Relaxed surfaces of Zn2Rh5In5 (Pmn21)

Miller indices refer to the conventional cell with roughly a = 4.5 Å, b = 13.6 Å, c = 6.3 Å. A slab's termination, or an adsorbate's site, needn't be the most stable one. Unless it was free, the lattice is the bulk crystal's, which may come from another functional.

A (010) slab (10 In, 10 Rh and 4 Zn atoms), relaxed in r2SCAN+rVV10:
24
Lattice="4.4945 0 0 0 6.2275 0 0 0 26.6727" pbc="T T F"
Zn 2.247 3.518 7.094
In 0 1.505 7.501
Zn 0 4.724 7.751
Rh 2.247 6.087 7.766
In 2.247 1.535 9.849
In 2.247 4.6 9.909
Rh 0 6.195 9.92
Rh 0 3.072 9.951
In 0 1.515 12.191
Rh 2.247 3.07 12.198
In 0 4.633 12.197
Rh 2.247 6.189 12.193
In 2.247 1.519 14.476
Rh 0 3.075 14.48
In 2.247 4.629 14.482
Rh 0 6.184 14.474
Rh 2.247 6.186 16.722
In 0 1.486 16.763
Rh 2.247 3.082 16.753
In 0 4.649 16.823
Zn 2.247 1.61 18.922
Rh 0 2.974 18.907
In 2.247 4.619 19.171
Zn 0 0.404 19.579

A (132) slab (50 In, 50 Rh and 20 Zn atoms), relaxed in r2SCAN+rVV10 with the first 24 atoms held:
120
Lattice="10.9355 0 0 0.1481 15.7658 0 0 0 23.6997" pbc="T T F"
Zn 3.78 3.736 11.641
Zn 10.097 1.365 11.721
In 4.704 1.316 11.817
Rh 9.224 4.003 11.751
In 2.874 6.741 11.819
In 8.336 6.658 11.763
Rh 0.13 6.768 11.817
Rh 1.984 9.373 11.816
In 4.718 9.393 11.827
Rh 7.462 9.384 11.839
In 10.197 9.395 11.848
In 1.097 11.998 11.815
Rh 3.842 11.993 11.829
In 6.577 11.98 11.824
Rh 9.299 12.018 11.826
Rh 5.696 14.518 11.783
Rh 0.204 14.633 11.807
In 2.948 14.646 11.831
Rh 1.909 1.624 11.889
Zn 6.476 4.282 11.883
Rh 5.622 6.849 11.902
In 8.41 14.737 11.872
In 1.083 4.226 11.975
Zn 7.401 1.858 12.059
Zn 4.612 5.209 6.173
In 2.398 3.809 6.553
In 10.174 1.446 7.081
In 6.633 11.947 7.139
In 8.483 14.584 7.142
In 8.556 6.788 7.156
In 4.801 9.241 7.181
In 10.269 9.407 7.205
In 1.171 11.997 7.152
In 3.021 14.561 7.166
In 4.775 1.478 7.338
Zn 6.657 3.894 7.331
Rh 1.967 1.409 7.541
Rh 7.474 1.448 7.545
Zn 0.398 5.783 7.451
Zn 2.92 6.858 7.53
Rh 7.552 9.323 7.5
Rh 2.071 9.373 7.514
Rh 3.911 11.943 7.455
Rh 9.36 11.987 7.463
Rh 0.309 14.621 7.514
Rh 5.756 14.573 7.46
Rh 5.923 6.595 7.603
Rh 9.28 4.221 7.674
Zn 0.593 3.378 8.666
Zn 7.484 5.135 9.431
Zn 2.99 2.7 9.484
In 1.081 7.967 9.524
Rh 9.199 0.004 9.6
In 6.483 0.125 9.61
Rh 3.713 0.159 9.611
In 8.588 2.598 9.625
Rh 1.963 5.328 9.605
In 4.666 5.34 9.55
Rh 3.875 8.004 9.617
Rh 0.233 10.641 9.596
In 2.959 10.676 9.602
Rh 5.688 10.671 9.573
In 8.425 10.675 9.599
Rh 2.057 13.31 9.597
In 4.779 13.283 9.563
Rh 7.529 13.273 9.599
In 10.275 13.25 9.588
In 0.965 0.27 9.679
Rh 9.337 8.033 9.659
In 6.599 8.079 9.654
Zn 10.17 5.453 9.771
Rh 5.75 2.854 9.852
Zn 0.127 2.495 13.836
Rh 5.568 2.815 13.836
Zn 6.501 0.174 13.885
In 1.063 0.035 14.016
Rh 9.161 0.458 13.969
Zn 2.803 3.06 14.048
In 4.653 5.44 14.015
Rh 7.367 5.531 14.031
Rh 9.21 8.119 14.045
Rh 1.983 13.256 14.012
Rh 7.451 13.419 14.04
In 10.114 5.509 14.066
Rh 1.939 5.59 14.142
In 1.016 8.134 14.08
Rh 3.762 8.105 14.072
In 6.498 8.143 14.097
Rh 0.128 10.741 14.072
In 2.893 10.689 14.057
Rh 5.61 10.76 14.074
In 8.34 10.755 14.063
In 10.204 13.409 14.082
In 4.741 13.462 14.079
In 8.279 3.011 14.217
Zn 4.01 0.851 14.567
Rh 1.837 1.6 15.954
Rh 3.631 4.213 16.139
Rh 3.776 12.113 16.127
Zn 3.058 14.667 16.134
Rh 5.687 15.111 16.055
Zn 7.146 1.39 16.191
Zn 10.053 1.897 16.196
Rh 5.495 6.846 16.183
Rh 10.979 6.845 16.212
Rh 1.927 9.443 16.202
Rh 7.376 9.498 16.204
Rh 9.264 12.064 16.155
Rh 9.147 4.354 16.267
In 8.527 14.693 16.325
In 1.082 12.099 16.446
In 6.508 12.175 16.443
In 0.936 4.197 16.485
In 6.347 4.258 16.451
In 8.234 6.916 16.514
In 4.652 9.479 16.514
In 10.131 9.456 16.509
In 2.796 6.842 16.556
Zn 0.463 15.436 16.79
In 4.396 1.757 17.064
